Relaxed structures: ZrS2Br2

In ZrS2Br2, every Zr atom was replaced by Ti or Hf. Each began in the structure of ZrS2Br2, and the atoms and the lattice relaxed within its symmetry.

ZrS2Br2 (C2/m), relaxed in rev-vdW-DF2 (Quantum ESPRESSO):
{"group": "C2/m", "cell": {"a": 6.721, "b": 12.078, "c": 6.957, "beta": 111.2}, "sites": [["Br", "8j", 0.2322, 0.206, 0.7544], ["S", "4i", 0.138, 0, 0.309], ["S", "4i", 0.1856, 0.5, 0.8831], ["Zr", "4g", 0, 0.1405, 0]]}

ZrS2Br2 (C2/m), relaxed in r2SCAN+D3(BJ) (VASP):
{"group": "C2/m", "cell": {"a": 6.725, "b": 12.085, "c": 6.942, "beta": 111.13}, "sites": [["Br", "8j", 0.2319, 0.2067, 0.7548], ["S", "4i", 0.1374, 0, 0.3073], ["S", "4i", 0.1876, 0.5, 0.8809], ["Zr", "4g", 0, 0.1407, 0]]}

TiS2Br2 (C2/m), relaxed in rev-vdW-DF2 (Quantum ESPRESSO):
{"group": "C2/m", "cell": {"a": 6.549, "b": 11.506, "c": 6.881, "beta": 112.18}, "sites": [["Br", "8j", 0.2337, 0.2074, 0.7618], ["S", "4i", 0.136, 0, 0.3044], ["S", "4i", 0.191, 0.5, 0.8886], ["Ti", "4g", 0, 0.1384, 0]]}

TiS2Br2 (C2/m), relaxed in r2SCAN+D3(BJ) (VASP):
{"group": "C2/m", "cell": {"a": 6.553, "b": 11.497, "c": 6.854, "beta": 112.16}, "sites": [["Br", "8j", 0.2342, 0.2079, 0.7615], ["S", "4i", 0.1352, 0, 0.3032], ["S", "4i", 0.1929, 0.5, 0.8859], ["Ti", "4g", 0, 0.1389, 0]]}

TiS2Br2 (C2/m), held on the lattice of ZrS2Br2, relaxed in HSE06+D3 (VASP):
{"group": "C2/m", "cell": {"a": 6.755, "b": 12.052, "c": 7.169, "beta": 111.04}, "sites": [["Br", "8j", 0.2338, 0.2136, 0.7766], ["S", "4i", 0.1199, 0, 0.2808], ["S", "4i", 0.2111, 0.5, 0.898], ["Ti", "4g", 0, 0.1374, 0]]}

TiS2Br2 (C2/m), held on the lattice of ZrS2Br2, relaxed in rev-vdW-DF2 (Quantum ESPRESSO):
{"group": "C2/m", "cell": {"a": 6.721, "b": 12.079, "c": 6.955, "beta": 111.17}, "sites": [["Br", "8j", 0.2369, 0.2119, 0.7686], ["S", "4i", 0.1227, 0, 0.2958], ["S", "4i", 0.2043, 0.5, 0.8935], ["Ti", "4g", 0, 0.1374, 0]]}

TiS2Br2 (C2/m), held on the lattice of ZrS2Br2, relaxed in r2SCAN+D3(BJ) (VASP):
{"group": "C2/m", "cell": {"a": 6.725, "b": 12.085, "c": 6.938, "beta": 111.04}, "sites": [["Br", "8j", 0.2379, 0.2127, 0.7686], ["S", "4i", 0.1215, 0, 0.294], ["S", "4i", 0.2064, 0.5, 0.8914], ["Ti", "4g", 0, 0.1378, 0]]}
